Relaxed structures from a DFT study of these cases:
- the reaction C2H3O2* + H2O → AcOH + OH* at a full inhibitor layer of acetic acid (bound by AcOH + OH* → C2H3O2* + H2O; 6.7 per nm²) on amorphous HfO2 with 6.7 OH per nm²
- H2O adsorbed on a full inhibitor layer of acetic acid (bound by AcOH + OH* → C2H3O2* + H2O; 6.7 per nm²) on amorphous HfO2 with 6.7 OH per nm²

They can include metastable forms and reference structures, such as a clean host or a free molecule. Learned potentials proposed many of the starting structures, and made any amorphous part.

A slab (C16H32Hf28O72), relaxed in r2SCAN+rVV10 with the first 49 atoms held:
148
Lattice="11.0452 0 0 -0.3012 10.8186 0 0 0 32.5" pbc="T T F"
H 3.936 6.808 6
O 4.147 7.473 6.655
H 0.503 1.544 7.021
H 2.618 3.776 7.005
O 1.034 0.885 7.479
O 1.971 3.436 7.627
H 6.892 8.544 7.691
O 1.544 9.102 7.869
O 9.528 8.735 8.066
Hf 3.057 7.979 8.209
H 4.377 10.627 8.22
O 2.018 6.307 8.3
O 4.565 9.685 8.312
O 6.901 8.257 8.61
Hf -0.088 9.996 8.559
O 10.165 4.413 8.75
Hf 2.333 1.742 8.914
O 4.261 1.958 8.916
Hf 1.026 4.792 8.981
H 6.879 6.044 8.958
O 9.872 0.572 9.287
O 6.962 5.309 9.578
O 7.571 2.533 9.751
Hf 8.725 8.243 9.782
O 1.72 0.124 9.932
Hf 5.617 9.168 10.042
O 1.548 3.061 10.13
Hf 8.717 4.309 10.109
O 3.958 7.954 10.117
Hf 5.618 2.347 10.356
O 9.403 6.454 10.389
O 10.53 9.066 10.431
O 5.564 0.263 10.567
Hf 8.797 1.012 10.78
O 7.66 9.826 10.836
O 0.983 5.385 10.872
O 5.046 4.194 10.951
O 6.887 7.56 10.973
O 9.74 2.813 11.216
Hf 6.206 5.764 11.69
O 1.466 8.172 11.661
Hf 0.733 10.249 11.7
Hf -0.152 6.857 11.828
Hf 0.517 3.438 11.92
O 7.726 4.499 11.956
O 4.279 2.079 12.061
O 6.846 1.814 12.203
Hf 3.387 7.977 12.179
O 5.192 9.052 12.168
O 9.963 0.156 12.209
O 0.989 1.482 12.329
O 4.175 6.108 12.338
O 10.297 5.022 12.57
O 2.809 10.174 12.557
Hf 5.182 0.302 12.674
Hf 4.023 3.997 12.699
O 9.4 8.081 12.789
Hf 7.401 8.68 12.772
O 2.132 3.858 13.31
O 6.773 6.82 13.455
O 6.677 10.449 13.514
Hf 7.377 3.127 13.655
O 0.411 9.864 13.696
O 5.628 4.101 13.75
Hf 10.673 1.026 13.919
O 0.444 6.823 13.899
O 10.902 3.085 14.169
O 3.028 8.138 14.222
O 8.744 1.692 14.261
O 4.28 0.471 14.547
Hf 10.257 5.098 14.536
Hf 2.221 10.067 14.645
O 8.261 4.663 14.756
Hf 10.152 8.595 14.898
O 7.933 8.713 14.866
O 1.477 1.113 15.048
Hf 7.882 0.084 15.249
Hf 1.715 3.106 15.213
O 6.502 1.806 15.306
O 9.592 10.544 15.279
O 3.547 5.611 15.383
Hf 7.439 6.658 15.377
O 9.451 6.728 15.417
Hf 1.914 6.829 15.364
O 0.897 4.956 15.679
O 1.046 8.633 15.813
O 3.635 2.972 15.964
O 5.638 7.754 16.014
O 5.733 9.976 16.135
Hf 4.862 1.342 16.298
O 6.278 5.189 16.563
C 5.466 8.829 16.636
H 8.336 3.022 16.732
O 3.013 10.497 16.684
Hf 3.995 4.824 17.072
O 9.668 8.713 17.077
O 0.979 2.748 17.239
C 6.608 4.128 17.205
O 8.106 0.443 17.383
O 7.879 7.389 17.4
C 8.011 3.743 17.483
H 8.661 4.615 17.46
O 2.448 6.601 17.472
O 5.625 3.397 17.552
H 0.691 0.073 17.746
C 2.78 0.212 17.752
C 8.805 8.173 17.801
O 0.3 6.52 18.03
C 4.966 8.745 18.044
O 6.043 0.922 18.088
H 4.099 8.088 18.093
H 1.17 9.388 18.131
O 3.367 1.2 18.221
C 7.268 0.725 18.289
C 1.474 3.238 18.283
O 2.491 4.01 18.268
C 1.227 10.46 18.307
C 1.468 6.606 18.373
H 8.064 3.288 18.468
H 4.763 9.716 18.481
H 5.767 8.247 18.598
O 4.718 5.722 18.818
H 10.065 5.76 19.251
C 8.834 8.479 19.273
H 1.128 10.723 19.358
H 0.241 2.05 19.543
O 6.799 5.241 19.463
H 9.497 9.317 19.472
C 0.847 2.95 19.603
H 7.826 8.695 19.63
C 7.747 0.852 19.706
C 5.706 5.764 19.659
H 8.828 0.772 19.769
H 8.688 5.348 19.841
C 1.888 6.752 19.803
H 9.184 7.6 19.818
H 0.183 3.783 19.863
H 2.395 7.712 19.93
O 9.644 5.323 20.009
H 2.613 5.978 20.049
H 7.406 1.805 20.112
H 7.283 0.07 20.31
H 1.614 2.86 20.37
H 1.02 6.7 20.455
H 4.906 7.442 20.741
C 5.416 6.5 20.943
H 6.335 6.67 21.499
H 4.74 5.894 21.55

A slab (C16H32Hf28O72), relaxed in r2SCAN+rVV10 with the first 49 atoms held:
148
Lattice="11.0452 0 0 -0.3012 10.8186 0 0 0 32.5" pbc="T T F"
H 3.936 6.808 6
O 4.147 7.473 6.655
H 0.503 1.544 7.021
H 2.618 3.776 7.005
O 1.034 0.885 7.479
O 1.971 3.436 7.627
H 6.892 8.544 7.691
O 1.544 9.102 7.869
O 9.528 8.735 8.066
Hf 3.057 7.979 8.209
H 4.377 10.627 8.22
O 2.018 6.307 8.3
O 4.565 9.685 8.312
O 6.901 8.257 8.61
Hf -0.088 9.996 8.559
O 10.165 4.413 8.75
Hf 2.333 1.742 8.914
O 4.261 1.958 8.916
Hf 1.026 4.792 8.981
H 6.879 6.044 8.958
O 9.872 0.572 9.287
O 6.962 5.309 9.578
O 7.571 2.533 9.751
Hf 8.725 8.243 9.782
O 1.72 0.124 9.932
Hf 5.617 9.168 10.042
O 1.548 3.061 10.13
Hf 8.717 4.309 10.109
O 3.958 7.954 10.117
Hf 5.618 2.347 10.356
O 9.403 6.454 10.389
O 10.53 9.066 10.431
O 5.564 0.263 10.567
Hf 8.797 1.012 10.78
O 7.66 9.826 10.836
O 0.983 5.385 10.872
O 5.046 4.194 10.951
O 6.887 7.56 10.973
O 9.74 2.813 11.216
Hf 6.206 5.764 11.69
O 1.466 8.172 11.661
Hf 0.733 10.249 11.7
Hf -0.152 6.857 11.828
Hf 0.517 3.438 11.92
O 7.726 4.499 11.956
O 4.279 2.079 12.061
O 6.846 1.814 12.203
Hf 3.387 7.977 12.179
O 5.192 9.052 12.168
O 9.961 0.154 12.211
O 0.987 1.481 12.327
O 4.175 6.109 12.337
O 10.296 5.02 12.57
O 2.809 10.175 12.559
Hf 5.181 0.301 12.673
Hf 4.022 3.999 12.699
O 9.399 8.082 12.786
Hf 7.402 8.685 12.771
O 2.132 3.853 13.31
O 6.774 6.823 13.45
O 6.672 10.45 13.523
Hf 7.376 3.125 13.66
O 5.627 4.101 13.75
O 0.41 9.864 13.697
Hf 10.673 1.024 13.919
O 0.446 6.82 13.895
O 10.903 3.081 14.17
O 3.027 8.136 14.22
O 8.742 1.689 14.26
Hf 10.256 5.094 14.536
O 4.285 0.46 14.552
Hf 2.221 10.063 14.648
O 8.263 4.654 14.767
Hf 10.152 8.597 14.899
O 7.935 8.717 14.862
O 1.483 1.112 15.043
Hf 1.716 3.104 15.212
Hf 7.883 0.086 15.257
O 6.5 1.814 15.318
O 9.593 10.546 15.284
O 3.531 5.599 15.367
Hf 7.439 6.662 15.369
O 9.451 6.728 15.403
Hf 1.91 6.825 15.358
O 0.892 4.953 15.681
O 1.047 8.632 15.813
O 3.636 2.967 15.984
O 5.647 7.759 16.008
O 5.748 9.977 16.167
Hf 4.859 1.33 16.301
O 6.257 5.19 16.53
C 5.483 8.82 16.657
O 3.013 10.492 16.691
H 8.369 3.07 16.895
Hf 3.965 4.825 17.071
O 9.67 8.705 17.073
O 0.958 2.734 17.227
C 6.6 4.161 17.206
O 8.115 0.489 17.385
O 7.892 7.366 17.383
H 8.635 4.728 17.492
O 2.462 6.593 17.466
O 5.635 3.43 17.595
C 8.001 3.848 17.568
H 0.693 0.097 17.76
C 2.781 0.206 17.76
C 8.82 8.137 17.796
O 0.319 6.518 18.044
O 6.047 0.948 18.093
H 4.044 8.159 18.069
C 4.982 8.713 18.061
H 1.15 9.392 18.107
O 3.37 1.193 18.23
C 7.276 0.773 18.291
C 1.44 3.231 18.275
O 2.451 4.01 18.267
C 1.224 10.459 18.308
C 1.488 6.609 18.377
H 4.869 9.679 18.54
H 8.03 3.475 18.59
H 5.701 8.087 18.598
O 4.72 5.658 18.81
H 10.045 5.806 19.296
C 8.887 8.413 19.272
H 8.966 9.489 19.42
H 1.131 10.699 19.365
H 0.256 2.004 19.543
C 0.802 2.943 19.588
C 7.759 0.913 19.705
H 8.841 1.012 19.745
C 5.534 5.243 19.749
H 9.799 7.964 19.669
H 0.081 3.74 19.807
O 6.71 5.574 19.801
C 1.915 6.804 19.798
H 8.029 7.999 19.796
O 9.64 5.31 20.024
H 8.689 5.486 19.974
H 2.874 6.327 19.98
H 2.045 7.879 19.963
H 7.274 1.769 20.174
H 4.707 3.352 20.238
H 7.458 0.024 20.265
H 1.551 2.926 20.377
H 1.142 6.442 20.472
C 4.921 4.296 20.75
H 3.967 4.679 21.113
H 5.6 4.118 21.58

A slab (C16H30Hf28O71), relaxed in r2SCAN+rVV10 with the first 49 atoms held:
145
Lattice="11.0452 0 0 -0.3012 10.8186 0 0 0 32.5" pbc="T T F"
H 3.936 6.808 6
O 4.147 7.473 6.655
H 0.503 1.544 7.021
H 2.618 3.776 7.005
O 1.034 0.885 7.479
O 1.971 3.436 7.627
H 6.892 8.544 7.691
O 1.544 9.102 7.869
O 9.528 8.735 8.066
Hf 3.057 7.979 8.209
H 4.377 10.627 8.22
O 2.018 6.307 8.3
O 4.565 9.685 8.312
O 6.901 8.257 8.61
Hf -0.088 9.996 8.559
O 10.165 4.413 8.75
Hf 2.333 1.742 8.914
O 4.261 1.958 8.916
Hf 1.026 4.792 8.981
H 6.879 6.044 8.958
O 9.872 0.572 9.287
O 6.962 5.309 9.578
O 7.571 2.533 9.751
Hf 8.725 8.243 9.782
O 1.72 0.124 9.932
Hf 5.617 9.168 10.042
O 1.548 3.061 10.13
Hf 8.717 4.309 10.109
O 3.958 7.954 10.117
Hf 5.618 2.347 10.356
O 9.403 6.454 10.389
O 10.53 9.066 10.431
O 5.564 0.263 10.567
Hf 8.797 1.012 10.78
O 7.66 9.826 10.836
O 0.983 5.385 10.872
O 5.046 4.194 10.951
O 6.887 7.56 10.973
O 9.74 2.813 11.216
Hf 6.206 5.764 11.69
O 1.466 8.172 11.661
Hf 0.733 10.249 11.7
Hf -0.152 6.857 11.828
Hf 0.517 3.438 11.92
O 7.726 4.499 11.956
O 4.279 2.079 12.061
O 6.846 1.814 12.203
Hf 3.387 7.977 12.179
O 5.192 9.052 12.168
O 9.961 0.152 12.212
O 0.986 1.479 12.329
O 4.175 6.109 12.337
O 10.295 5.02 12.569
O 2.808 10.176 12.561
Hf 5.179 0.301 12.674
Hf 4.025 4.001 12.7
O 9.401 8.084 12.787
Hf 7.403 8.684 12.77
O 2.131 3.851 13.3
O 6.776 6.822 13.447
O 6.671 10.449 13.521
Hf 7.378 3.122 13.661
O 5.633 4.102 13.748
O 0.411 9.863 13.699
Hf 10.673 1.021 13.92
O 0.446 6.821 13.892
O 10.902 3.08 14.164
O 3.033 8.14 14.221
O 8.744 1.682 14.26
Hf 10.256 5.093 14.535
O 4.285 0.458 14.558
Hf 2.22 10.064 14.652
O 8.265 4.646 14.781
Hf 10.152 8.596 14.903
O 7.937 8.717 14.862
O 1.482 1.113 15.046
Hf 1.719 3.106 15.197
Hf 7.885 0.08 15.254
O 6.501 1.814 15.317
O 3.529 5.577 15.331
Hf 1.92 6.823 15.345
O 9.599 10.543 15.297
Hf 7.436 6.652 15.367
O 9.45 6.727 15.398
O 0.895 4.955 15.673
O 1.047 8.626 15.815
O 3.632 2.958 15.977
O 5.645 7.759 15.989
O 5.744 9.976 16.162
Hf 4.866 1.33 16.306
O 6.251 5.178 16.537
C 5.486 8.815 16.646
O 3 10.506 16.703
H 8.39 3.113 16.963
Hf 3.959 4.823 17.05
O 9.671 8.665 17.105
O 0.911 2.762 17.204
C 6.586 4.159 17.231
O 8.113 0.464 17.377
O 2.509 6.616 17.429
O 7.88 7.336 17.369
O 5.621 3.416 17.593
C 7.98 3.866 17.641
H 8.593 4.765 17.612
H 0.667 0.202 17.657
C 2.755 0.254 17.749
C 8.843 8.049 17.812
H 4.06 8.131 18.046
C 4.99 8.696 18.05
O 6.054 0.931 18.106
O 0.399 6.477 18.135
H 1.058 9.492 18.108
O 3.362 1.227 18.225
C 1.355 3.329 18.23
O 2.407 4.043 18.237
C 7.273 0.691 18.296
C 1.158 10.565 18.262
C 1.567 6.688 18.383
H 4.865 9.658 18.536
H 5.712 8.07 18.583
H 7.964 3.466 18.654
O 4.681 5.63 18.805
H 1.325 0.039 19.302
C 8.976 8.128 19.306
H 10.914 2.41 19.46
C 0.613 3.2 19.52
H 9.625 7.303 19.605
H 9.454 9.061 19.597
C 7.75 0.657 19.719
H 0.112 4.154 19.706
C 2.066 7.078 19.74
H 2.398 8.12 19.71
H 8.835 0.684 19.767
C 5.436 5.17 19.781
H 8.013 7.988 19.793
O 6.613 5.459 19.902
H 2.936 6.48 20
H 4.556 3.282 20.19
H 7.099 10.546 20.175
H 7.308 1.48 20.279
H 1.312 3.021 20.337
H 1.271 6.977 20.475
C 4.735 4.221 20.724
H 3.758 4.607 21.018
H 5.35 4.03 21.6

A slab (C14H28Hf28O70), relaxed in r2SCAN+rVV10 with the first 49 atoms held:
140
Lattice="11.0452 0 0 -0.3012 10.8186 0 0 0 32.5" pbc="T T F"
H 3.936 6.808 6
O 4.147 7.473 6.655
H 0.503 1.544 7.021
H 2.618 3.776 7.005
O 1.034 0.885 7.479
O 1.971 3.436 7.627
H 6.892 8.544 7.691
O 1.544 9.102 7.869
O 9.528 8.735 8.066
Hf 3.057 7.979 8.209
H 4.377 10.627 8.22
O 2.018 6.307 8.3
O 4.565 9.685 8.312
O 6.901 8.257 8.61
Hf -0.088 9.996 8.559
O 10.165 4.413 8.75
Hf 2.333 1.742 8.914
O 4.261 1.958 8.916
Hf 1.026 4.792 8.981
H 6.879 6.044 8.958
O 9.872 0.572 9.287
O 6.962 5.309 9.578
O 7.571 2.533 9.751
Hf 8.725 8.243 9.782
O 1.72 0.124 9.932
Hf 5.617 9.168 10.042
O 1.548 3.061 10.13
Hf 8.717 4.309 10.109
O 3.958 7.954 10.117
Hf 5.618 2.347 10.356
O 9.403 6.454 10.389
O 10.53 9.066 10.431
O 5.564 0.263 10.567
Hf 8.797 1.012 10.78
O 7.66 9.826 10.836
O 0.983 5.385 10.872
O 5.046 4.194 10.951
O 6.887 7.56 10.973
O 9.74 2.813 11.216
Hf 6.206 5.764 11.69
O 1.466 8.172 11.661
Hf 0.733 10.249 11.7
Hf -0.152 6.857 11.828
Hf 0.517 3.438 11.92
O 7.726 4.499 11.956
O 4.279 2.079 12.061
O 6.846 1.814 12.203
Hf 3.387 7.977 12.179
O 5.192 9.052 12.168
O 9.957 0.156 12.227
O 0.978 1.481 12.337
O 4.165 6.109 12.33
O 10.297 5.028 12.58
O 2.814 10.178 12.56
Hf 5.176 0.308 12.68
Hf 4.022 4.005 12.703
O 9.395 8.095 12.767
Hf 7.338 8.65 12.791
O 2.121 3.848 13.29
O 6.755 6.812 13.455
O 6.657 10.434 13.543
Hf 7.39 3.132 13.66
O 5.641 4.082 13.733
O 0.424 9.883 13.674
Hf 10.674 1.02 13.938
O 0.433 6.845 13.872
O 10.889 3.089 14.173
O 3.001 8.145 14.23
O 8.747 1.666 14.284
O 4.281 0.465 14.56
Hf 10.241 5.116 14.553
Hf 10.143 8.577 14.709
Hf 2.221 10.078 14.655
O 8.282 4.668 14.802
O 7.961 8.706 14.883
O 1.477 1.122 15.046
Hf 1.711 3.122 15.191
Hf 7.893 0.066 15.266
O 6.507 1.817 15.328
O 3.46 5.553 15.282
O 9.623 10.487 15.329
Hf 1.874 6.847 15.368
Hf 7.473 6.667 15.506
O 9.521 6.794 15.474
O 0.871 4.969 15.689
O 0.97 8.656 15.788
O 3.625 2.948 15.941
O 5.604 7.79 15.958
O 5.732 10.001 16.155
Hf 4.877 1.327 16.319
O 6.156 5.008 16.418
C 5.458 8.834 16.63
O 2.99 10.496 16.703
H 8.338 3.056 16.894
Hf 3.95 4.822 16.996
O 0.911 2.756 17.204
C 6.502 4.042 17.179
O 8.128 0.412 17.379
O 2.559 6.621 17.415
O 7.742 6.952 17.417
H 0.673 0.119 17.646
O 5.536 3.34 17.627
C 7.897 3.765 17.599
H 8.482 4.684 17.614
C 2.758 0.246 17.753
O 0.424 6.778 17.993
C 4.983 8.724 18.041
O 6.08 0.897 18.126
H 4.129 8.054 18.082
O 3.37 1.22 18.221
C 1.369 3.319 18.225
O 2.417 4.042 18.216
H 1.12 9.467 18.213
C 7.286 0.594 18.309
C 1.586 6.743 18.334
H 7.316 6.7 18.254
C 1.172 10.552 18.289
H 4.767 9.686 18.491
H 7.874 3.312 18.589
H 5.787 8.224 18.59
O 4.716 5.683 18.72
H 1.321 0.086 19.307
H 10.93 2.412 19.469
C 0.651 3.181 19.529
C 7.753 0.431 19.725
C 5.542 5.392 19.684
O 6.678 5.85 19.75
H 8.828 0.28 19.768
H 0.18 4.142 19.754
C 2.039 6.85 19.757
H 2.807 7.619 19.86
H 2.501 5.906 20.046
H 4.717 3.507 20.237
H 6.949 10.383 20.16
H 7.455 1.3 20.312
H 1.364 2.963 20.323
H 1.187 7.069 20.395
C 5.012 4.439 20.726
H 4.116 4.857 21.19
H 5.762 4.246 21.488
